Relaxed structures from a DFT study of these cases:
- bis(2,4-dimethylpentadienyl)ruthenium adsorbed on a full inhibitor layer of (dimethylamino)trimethylsilane (bound by SiMe3(NMe2) + H* → SiC3H9* + C2H7N; 2.8 per nm²) on amorphous SiO2 with 4.1 OH per nm²
- the reaction O-H* + Ru(dmpd)2 → O-Ru(dmpd)* + Hdmpd (Ru(dmpd)2 = bis(2,4-dimethylpentadienyl)ruthenium) at a full inhibitor layer of (dimethylamino)trimethylsilane (bound by SiMe3(NMe2) + H* → SiC3H9* + C2H7N; 2.8 per nm²) on amorphous SiO2 with 4.1 OH per nm²
- the reaction O-[C3H9Si]* + Ru(dmpd)2 → O-Ru(dmpd)* + [C3H9Si]dmpd (Ru(dmpd)2 = bis(2,4-dimethylpentadienyl)ruthenium) at a full inhibitor layer of (dimethylamino)trimethylsilane (bound by SiMe3(NMe2) + H* → SiC3H9* + C2H7N; 2.8 per nm²) on amorphous SiO2 with 4.1 OH per nm²
- bis(2,4-dimethylpentadienyl)ruthenium adsorbed on a full inhibitor layer of (dimethylamino)trimethylsilane (bound by SiMe3(NMe2) + H* → SiC3H9* + C2H7N; 2.8 per nm²), less one molecule per cell, on amorphous SiO2 with 4.1 OH per nm²
- the reaction O-H* + Ru(dmpd)2 → O-Ru(dmpd)* + Hdmpd (Ru(dmpd)2 = bis(2,4-dimethylpentadienyl)ruthenium) at a full inhibitor layer of (dimethylamino)trimethylsilane (bound by SiMe3(NMe2) + H* → SiC3H9* + C2H7N; 2.8 per nm²), less one molecule per cell, on amorphous SiO2 with 4.1 OH per nm²
- the reaction O-[C3H9Si]* + Ru(dmpd)2 → O-Ru(dmpd)* + [C3H9Si]dmpd (Ru(dmpd)2 = bis(2,4-dimethylpentadienyl)ruthenium) at a full inhibitor layer of (dimethylamino)trimethylsilane (bound by SiMe3(NMe2) + H* → SiC3H9* + C2H7N; 2.8 per nm²), less one molecule per cell, on amorphous SiO2 with 4.1 OH per nm²

They can include metastable forms and reference structures, such as a clean host or a free molecule. Learned potentials proposed many of the starting structures, and made any amorphous part.

A slab (C23H58O60RuSi32), relaxed in r2SCAN+rVV10 with the first 34 atoms held:
174
Lattice="12.0481 0 0 -0.1842 12.0409 0 0 0 30" pbc="T T F"
H 6.495 8.504 6
H 1.397 2.37 6.221
H 5.891 4.253 6.189
H 11.44 11.547 6.236
O 0.269 11.591 6.618
O 0.771 2.226 6.933
O 8.161 3.645 7.092
H 10.633 4.226 7.212
Si 6.606 3.958 7.436
Si 6.571 8.685 7.449
Si 0.771 0.764 7.654
O 7.192 10.182 7.744
H 2.94 4.14 7.884
Si 9.444 3.98 8.027
O 5.941 2.668 8.148
O 7.549 7.546 8.092
O 5.076 8.57 8.086
O 2.237 0.405 8.21
O 6.488 5.182 8.481
O 9.145 0.083 8.704
O 11.695 0.874 8.784
O 9.067 5.368 8.81
O 3.884 10.753 8.875
O 9.703 2.679 8.951
Si 7.654 6.183 8.968
Si 7.948 10.878 9.001
Si 3.326 0.06 9.346
Si 10.2 1.178 9.301
Si 4.285 9.267 9.312
O 8.806 9.659 9.647
O 2.968 8.441 9.835
O 6.863 11.426 10.101
O 5.329 9.28 10.562
O 2.308 11.819 10.685
Si 3.014 4.302 9.329
O 3.044 5.898 9.457
O 4.473 1.159 9.661
Si 5.358 2.514 9.659
O 4.373 3.737 9.992
O 1.793 3.622 10.151
O 7.285 6.455 10.514
Si 2.864 7.021 10.572
O 6.54 2.634 10.771
O 10.335 1.092 10.906
Si 9.214 9.472 11.208
O 1.418 6.786 11.264
O 10.698 10.007 11.476
O 11.738 3.265 11.565
O 4.14 7.042 11.589
O 9.045 3.177 11.745
Si 1.305 3.329 11.671
O 9.007 7.955 11.704
Si 7.117 11.467 11.72
Si 10.452 2.361 11.921
Si 7.665 7.077 11.943
Si 4.97 8.412 11.923
Si 7.605 2.455 11.973
Si 1.993 0.303 12.127
O 7.9 0.871 12.077
O 8.208 10.362 12.09
O 1.981 1.937 12.201
O 0.301 11.854 12.351
O 6.41 7.969 12.532
O 1.704 4.59 12.644
Si 1.178 6.137 12.737
Si 11.393 10.639 12.793
O 5.921 11.198 12.784
O 3.984 9.261 12.879
O 7.965 5.942 13.043
O 11.71 6.164 13.308
O 0.237 9.406 13.345
O 2.732 11.628 13.256
O 10.686 1.855 13.427
O 7.102 2.861 13.459
O 1.94 7.214 13.704
O 10.303 11.281 13.823
Si 3.347 10.295 13.956
Si 1.136 8.499 14.341
Si 5.934 11.307 14.429
Si 10.232 0.719 14.489
H 4.359 3.434 14.596
Si 8.326 6.157 14.619
O 9.68 7.05 14.694
O 6.115 0.833 14.806
Si 7.293 1.929 14.792
H 5.216 4.973 14.755
Si 11.217 6.581 14.826
H 6.624 7.564 14.814
O 8.695 1.118 14.856
H 0.639 3.237 14.921
O 2.266 9.514 14.889
O 4.514 10.748 14.956
H 1.829 1.932 15.077
O 7.109 10.495 15.158
C 4.648 4.218 15.302
O 7.087 6.908 15.347
O 8.717 4.802 15.399
O 0.083 7.825 15.371
C 1.194 2.626 15.635
H 8.049 4.16 15.723
H 3.728 4.687 15.659
O 11.103 0.768 15.825
O 11.417 5.359 15.859
H 10.617 4.828 15.982
O 7.062 2.889 16.076
H 1.851 3.298 16.191
H 9.254 8.613 16.277
H 9.939 10.211 16.577
Si 5.619 3.517 16.726
H 1.939 6.4 16.685
H 3.657 6.807 16.717
Si 0.055 1.697 16.772
Si 7.48 10.264 16.785
H 4.472 1.32 16.874
C 9.165 9.506 16.892
H 6.091 8.212 17.104
H 1.463 11.901 17.249
H 10.179 3.195 17.251
C 2.71 6.917 17.257
H 2.473 7.982 17.291
H 8.497 0.502 17.374
H 5.17 9.686 17.444
H 6.703 5.617 17.466
C 6.146 9.207 17.547
H 6.744 0.404 17.577
C 4.655 2.157 17.55
C 7.494 11.895 17.69
C 1.019 0.525 17.846
C 11.024 2.799 17.821
H -0.063 7.092 17.829
H 3.685 2.561 17.852
C 6.178 4.792 17.949
H 9.374 9.22 17.927
H 1.842 4.539 18.02
H 11.584 3.642 18.234
H 5.149 1.782 18.449
H 0.693 9.252 18.405
H 0.164 11.948 18.446
H 1.67 1.073 18.532
H 5.32 5.21 18.482
C 2.847 6.31 18.627
H 6.345 9.079 18.615
H 10.603 2.233 18.656
H 6.846 4.344 18.69
H 7.624 11.693 18.758
C 2.385 4.972 18.856
H 10.935 6.114 18.933
C 11.745 6.825 18.852
H 11.345 9.843 19.288
H 2.972 4.254 19.41
H 3.511 8.192 19.378
C 0.216 9.256 19.386
C 3.303 7.164 19.666
C -0.121 7.854 19.815
H 0.869 9.767 20.096
Ru 1.332 6.288 20.218
H 10.997 4.926 20.324
C 11.783 5.076 21.049
H 3.424 4.714 21.126
C 3.24 6.89 21.066
C 11.871 7.575 21.217
C 2.933 5.584 21.54
H -0.014 4.174 21.6
H 3.158 8.993 21.583
C 11.871 6.285 21.812
H 0.017 8.411 21.885
C 3.446 8.036 22.02
H 4.501 8.097 22.308
H 2.747 5.506 22.608
H 2.872 7.88 22.934
C 0.08 6.209 23.293
H 0.609 5.292 23.548
H 0.65 7.061 23.666
H 11.171 6.188 23.823

A slab (C9H36O60Si32), relaxed in r2SCAN+rVV10 with the first 34 atoms held:
137
Lattice="12.0481 0 0 -0.1842 12.0409 0 0 0 27.5" pbc="T T F"
H 6.495 8.504 6
H 1.397 2.37 6.221
H 5.891 4.253 6.189
H 11.44 11.547 6.235
O 0.269 11.591 6.618
O 0.771 2.226 6.933
O 8.161 3.645 7.092
H 10.633 4.226 7.212
Si 6.606 3.958 7.436
Si 6.571 8.685 7.449
Si 0.771 0.764 7.654
O 7.192 10.182 7.743
H 2.94 4.14 7.884
Si 9.444 3.98 8.027
O 5.941 2.668 8.148
O 7.549 7.546 8.092
O 5.076 8.57 8.086
O 2.237 0.405 8.21
O 6.488 5.182 8.481
O 9.145 0.083 8.704
O 11.695 0.874 8.784
O 9.067 5.368 8.81
O 3.884 10.753 8.875
O 9.703 2.679 8.951
Si 7.654 6.183 8.968
Si 7.948 10.878 9
Si 3.326 0.06 9.347
Si 10.2 1.178 9.301
Si 4.285 9.267 9.312
O 8.806 9.659 9.647
O 2.968 8.441 9.835
O 6.863 11.426 10.101
O 5.329 9.28 10.562
O 2.308 11.819 10.685
Si 3.013 4.302 9.327
O 3.042 5.898 9.452
O 4.471 1.16 9.661
Si 5.356 2.515 9.656
O 4.373 3.74 9.991
O 1.795 3.616 10.148
O 7.289 6.452 10.516
Si 2.86 7.019 10.568
O 6.542 2.637 10.758
O 10.337 1.099 10.907
Si 9.211 9.479 11.212
O 1.413 6.774 11.258
O 10.69 10.016 11.506
O 11.738 3.275 11.555
O 4.138 7.037 11.584
O 9.041 3.187 11.746
Si 1.306 3.325 11.668
O 9.007 7.961 11.704
Si 7.114 11.476 11.719
Si 10.451 2.374 11.916
Si 7.67 7.078 11.943
Si 4.971 8.405 11.919
Si 7.6 2.463 11.964
Si 1.994 0.294 12.129
O 7.899 0.88 12.071
O 8.201 10.367 12.092
O 1.972 1.929 12.199
O 0.309 11.834 12.374
O 6.41 7.964 12.53
O 1.716 4.582 12.641
Si 1.183 6.129 12.735
Si 11.379 10.642 12.831
O 5.915 11.217 12.782
O 3.991 9.257 12.877
O 7.983 5.953 13.048
O 11.726 6.133 13.333
O 2.739 11.622 13.256
O 10.689 1.88 13.424
O 7.067 2.876 13.438
O 0.182 9.398 13.421
O 1.945 7.222 13.683
O 10.302 11.32 13.855
Si 3.352 10.286 13.955
Si 1.133 8.481 14.363
Si 5.927 11.324 14.427
Si 10.208 0.768 14.497
H 4.265 3.517 14.636
Si 8.348 6.168 14.623
O 9.713 7.04 14.717
O 6.084 0.851 14.807
O 8.661 1.152 14.826
Si 7.256 1.953 14.776
H 5.208 5.008 14.764
H 6.646 7.581 14.822
H 1.864 1.797 14.883
Si 11.241 6.539 14.858
O 2.272 9.501 14.882
O 4.518 10.739 14.956
O 7.12 10.531 15.147
H 0.806 3.191 15.176
C 4.613 4.287 15.33
O 8.714 4.801 15.396
O 7.114 6.927 15.353
O 0.135 7.757 15.415
C 1.377 2.394 15.658
H 8.036 4.167 15.715
H 3.729 4.811 15.705
O 11.014 0.878 15.865
H 10.559 4.783 15.93
O 11.383 5.292 15.873
O 7.023 2.92 16.056
H 2.166 2.87 16.243
H 9.958 10.201 16.317
H 9.264 8.584 16.407
H 1.302 11.254 16.482
Si 0.283 1.36 16.747
Si 5.6 3.559 16.727
C 9.228 9.581 16.842
Si 7.532 10.318 16.767
H 4.385 1.399 16.916
H 6.213 8.24 17.148
H 8.538 0.568 17.343
C 0.969 11.863 17.325
H 6.784 0.453 17.541
H 6.713 5.648 17.456
H 5.244 9.689 17.457
C 4.663 2.208 17.595
C 6.237 9.246 17.566
C 7.541 11.955 17.661
H 2.038 0.07 17.918
H 11.255 3.29 17.87
C 6.173 4.836 17.944
H 9.545 9.508 17.886
H 0.314 11.244 17.943
H 3.742 2.623 18.016
C 11.695 2.343 18.192
H 5.235 1.787 18.424
H 5.315 5.275 18.46
H 6.445 9.155 18.636
H 10.937 1.783 18.745
H 6.823 4.39 18.7
H 7.668 11.759 18.729
H 0.457 2.58 18.885

A slab (C23H58O60RuSi32), relaxed in r2SCAN+rVV10 with the first 34 atoms held:
174
Lattice="12.0481 0 0 -0.1842 12.0409 0 0 0 30" pbc="T T F"
H 6.495 8.504 6
H 1.397 2.37 6.221
H 5.891 4.253 6.189
H 11.44 11.547 6.235
O 0.269 11.591 6.618
O 0.771 2.226 6.933
O 8.161 3.645 7.092
H 10.633 4.226 7.212
Si 6.606 3.958 7.436
Si 6.571 8.685 7.449
Si 0.771 0.764 7.654
O 7.192 10.182 7.744
H 2.94 4.14 7.884
Si 9.444 3.98 8.027
O 5.941 2.668 8.148
O 7.549 7.546 8.092
O 5.076 8.57 8.086
O 2.237 0.405 8.21
O 6.488 5.182 8.481
O 9.145 0.083 8.704
O 11.695 0.874 8.784
O 9.067 5.368 8.81
O 3.884 10.753 8.875
O 9.703 2.679 8.951
Si 7.654 6.183 8.968
Si 7.948 10.878 9.001
Si 3.326 0.06 9.346
Si 10.2 1.178 9.301
Si 4.285 9.267 9.312
O 8.806 9.659 9.647
O 2.968 8.441 9.835
O 6.863 11.426 10.101
O 5.329 9.28 10.562
O 2.308 11.819 10.685
Si 3.001 4.315 9.335
O 2.979 5.906 9.511
O 4.466 1.168 9.663
Si 5.354 2.523 9.66
O 4.371 3.753 9.984
O 1.786 3.617 10.153
O 7.333 6.464 10.522
Si 2.827 7.042 10.623
O 6.536 2.639 10.776
O 10.361 1.111 10.903
Si 9.22 9.496 11.204
O 1.404 6.799 11.386
O 10.709 10.053 11.4
O 11.763 3.293 11.622
O 4.125 7.059 11.615
O 9.063 3.189 11.714
Si 1.334 3.35 11.688
O 9.052 7.986 11.727
Si 7.124 11.493 11.708
Si 10.468 2.378 11.923
Si 5.003 8.405 11.932
Si 7.625 2.471 11.963
Si 7.728 7.076 11.959
Si 2.013 0.332 12.117
O 7.931 0.887 12.073
O 8.2 10.373 12.084
O 2.025 1.961 12.201
O 0.307 11.922 12.344
O 6.438 7.921 12.523
O 1.789 4.59 12.666
Si 11.421 10.666 12.712
O 5.889 11.271 12.729
Si 1.231 6.12 12.874
O 4.044 9.278 12.907
O 8.139 5.92 12.997
O 0.339 9.454 13.184
O 2.764 11.664 13.233
O 10.687 1.823 13.414
O 7.14 2.898 13.451
O 11.867 5.993 13.67
O 10.286 11.238 13.737
O 1.982 7.269 13.778
Si 3.387 10.342 13.94
H 5.166 4.096 14.29
Si 1.152 8.596 14.287
Si 10.219 0.661 14.433
Si 5.938 11.389 14.369
Si 8.685 5.696 14.51
H 1.143 2.127 14.573
O 9.347 4.208 14.621
O 6.161 0.901 14.764
Si 7.355 1.996 14.808
O 8.723 1.117 14.891
O 2.276 9.603 14.869
O 4.533 10.833 14.949
O 9.794 6.78 14.984
O 7.132 10.54 15.015
H 3.652 3.916 15.139
H 6.551 5.704 15.072
H 10.121 4.126 15.189
C 4.676 4.281 15.25
Si 11.411 6.585 15.171
O 0.036 8.077 15.316
H 4.6 5.366 15.388
H 0.786 3.599 15.497
O 7.399 5.882 15.488
C 1.134 2.565 15.572
O 11.14 0.606 15.74
H 2.165 2.581 15.925
O 7.063 2.893 16.116
H 9.582 9.086 16.105
O 11.777 5.706 16.444
H 6.772 7.742 16.442
H 2.419 7.805 16.548
H 4.375 1.246 16.606
Si 7.409 10.126 16.604
H 9.803 10.751 16.648
Si 0.061 1.532 16.692
Si 5.584 3.439 16.67
H 2.991 6.097 16.671
H 5.36 8.769 16.739
C 9.22 9.841 16.805
C 6.41 8.607 16.997
H 1.523 11.767 17.044
C 2.503 6.921 17.171
C 4.587 2.017 17.348
H 9.961 2.558 17.3
H 2.619 4.477 17.34
H 9.596 5.434 17.349
H 7.515 0.417 17.506
H 10.889 7.859 17.466
C 1.072 0.33 17.699
H 3.64 2.399 17.737
H 6.239 5.583 17.741
C 6.847 11.504 17.729
H 5.767 11.647 17.66
C 10.951 2.531 17.769
H 9.424 9.496 17.822
H 11.277 3.563 17.907
H 9.259 7.064 17.921
H 0.136 9.046 17.899
H 1.363 3.413 18.1
C 1.893 4.355 18.128
C 5.843 4.626 18.079
C 11.695 8.106 18.13
H 6.469 8.368 18.064
H 5.117 1.553 18.183
C 9.245 6.016 18.208
Ru 0.795 6.277 18.212
H 0.227 11.695 18.25
H 1.723 0.834 18.419
H 8.214 5.717 18.39
H 2.487 9.359 18.371
H 4.882 4.808 18.568
C 2.713 7.224 18.553
H 4.114 8.796 18.693
H 10.828 2.066 18.751
H 6.519 4.204 18.828
H 7.081 11.243 18.766
C 3.063 8.631 18.945
C 2.057 4.92 19.405
C 10.073 5.693 19.395
H 9.327 3.68 19.47
C 11.727 7.657 19.466
C 2.521 6.255 19.576
C 11.087 6.44 19.924
H 2.936 8.82 20.009
C 9.611 4.483 20.149
H 0.848 9.335 20.153
H 0.754 3.526 20.378
C 1.612 4.154 20.62
H 2.552 6.629 20.596
C 0.229 8.539 20.555
H 8.709 4.749 20.713
H 2.421 3.491 20.942
H 10.356 4.113 20.853
H 11.462 6.097 20.887
H 11.431 9.01 21.065
H 0.791 7.985 21.31
H 1.353 4.803 21.457

A slab (C16H46O60RuSi32), relaxed in r2SCAN+rVV10 with the first 34 atoms held:
155
Lattice="12.0481 0 0 -0.1842 12.0409 0 0 0 30" pbc="T T F"
H 6.495 8.504 6
H 1.397 2.37 6.221
H 5.891 4.253 6.189
H 11.44 11.547 6.235
O 0.269 11.591 6.618
O 0.771 2.226 6.933
O 8.161 3.645 7.092
H 10.633 4.226 7.212
Si 6.606 3.958 7.436
Si 6.571 8.685 7.449
Si 0.771 0.764 7.654
O 7.192 10.182 7.744
H 2.94 4.14 7.884
Si 9.444 3.98 8.027
O 5.941 2.668 8.148
O 7.549 7.546 8.092
O 5.076 8.57 8.086
O 2.237 0.405 8.21
O 6.488 5.182 8.481
O 9.145 0.083 8.704
O 11.695 0.874 8.784
O 9.067 5.368 8.81
O 3.884 10.753 8.875
O 9.703 2.679 8.951
Si 7.654 6.183 8.968
Si 7.948 10.878 9.001
Si 3.326 0.06 9.346
Si 10.2 1.178 9.301
Si 4.285 9.267 9.312
O 8.806 9.659 9.647
O 2.968 8.441 9.835
O 6.863 11.426 10.101
O 5.329 9.28 10.562
O 2.308 11.819 10.685
Si 3.007 4.3 9.332
O 3.01 5.895 9.476
O 4.468 1.163 9.66
Si 5.357 2.516 9.659
O 4.373 3.743 9.989
O 1.792 3.608 10.157
O 7.292 6.468 10.509
Si 2.857 7.027 10.585
O 6.535 2.629 10.773
O 10.349 1.1 10.905
Si 9.209 9.471 11.209
O 1.42 6.804 11.31
O 10.698 10 11.474
O 11.731 3.29 11.577
O 4.139 7.041 11.593
O 9.04 3.177 11.741
Si 1.298 3.327 11.677
O 9.019 7.956 11.719
Si 7.118 11.478 11.716
Si 10.448 2.37 11.922
Si 7.68 7.069 11.948
Si 4.991 8.401 11.923
Si 7.601 2.458 11.98
Si 1.999 0.296 12.13
O 7.913 0.876 12.082
O 8.2 10.362 12.085
O 1.954 1.929 12.212
O 0.327 11.802 12.386
O 6.421 7.942 12.526
O 1.722 4.585 12.651
Si 1.199 6.13 12.774
Si 11.377 10.617 12.804
O 5.906 11.231 12.763
O 4.006 9.257 12.881
O 8.014 5.884 12.98
O 2.774 11.648 13.243
O 10.706 1.829 13.41
O 11.746 6.135 13.393
O 0.172 9.356 13.391
O 7.079 2.877 13.455
O 1.952 7.216 13.746
O 10.273 11.268 13.81
Si 3.39 10.316 13.938
Si 1.155 8.515 14.353
Si 5.957 11.347 14.408
Si 10.225 0.71 14.474
H 5.203 4.442 14.517
Si 8.557 5.786 14.502
O 9.249 4.324 14.686
O 6.148 0.863 14.8
Si 7.315 1.988 14.817
O 9.703 6.913 14.794
O 8.714 1.157 14.878
H 0.521 3.253 14.916
Si 11.266 6.524 14.916
O 2.279 9.55 14.857
O 4.544 10.768 14.953
O 7.158 10.53 15.08
H 1.785 2.082 15.328
H 3.725 4.018 15.341
H 6.477 5.813 15.289
H 9.857 4.248 15.435
C 4.709 4.467 15.495
O 7.353 6.128 15.528
O 0.138 7.846 15.459
C 1.036 2.763 15.744
O 11.14 0.717 15.789
H 4.524 5.511 15.768
O 7.052 2.897 16.114
O 11.602 5.473 16.066
H 9.453 8.782 16.085
H 1.546 3.547 16.307
H 9.972 10.414 16.527
H 3.196 7.573 16.595
H 6.405 7.966 16.644
H 4.345 1.418 16.695
Si 7.511 10.175 16.677
Si 11.885 1.805 16.794
Si 5.671 3.518 16.811
C 9.274 9.61 16.77
H 9.564 2.619 17.152
C 6.314 8.869 17.25
H 5.287 9.236 17.179
H 2.458 9.729 17.189
Ru 0.711 6.614 17.305
H 8.158 0.46 17.447
C 4.57 2.162 17.463
H 10.729 3.901 17.498
C 2.742 7.081 17.456
H 6.446 0.06 17.624
H 1.54 0.212 17.613
C 10.539 2.832 17.601
C 7.276 11.706 17.717
H 3.62 2.601 17.786
H 3.336 6.251 17.82
H 9.5 9.264 17.783
H 6.834 5.429 17.876
C 0.752 0.812 18.074
C 6.226 4.593 18.221
C 2.099 9.455 18.179
H 5.008 1.652 18.322
C 2.04 7.962 18.341
H 6.502 8.594 18.291
H 1.127 9.921 18.343
H 0.721 4.128 18.517
H 0.075 0.14 18.607
H 2.352 4.915 18.634
C 1.278 5.058 18.594
H 10.454 2.599 18.666
H 1.224 1.465 18.813
H 5.369 4.994 18.769
H 7.438 11.462 18.771
H 6.82 4.003 18.925
H 2.799 9.874 18.909
C 1.084 7.447 19.249
C 0.622 6.09 19.324
H 10.847 4.991 19.601
H 0.451 8.187 19.732
C 11.37 5.842 20.036
H 10.712 6.712 20.001
H 11.564 5.606 21.088
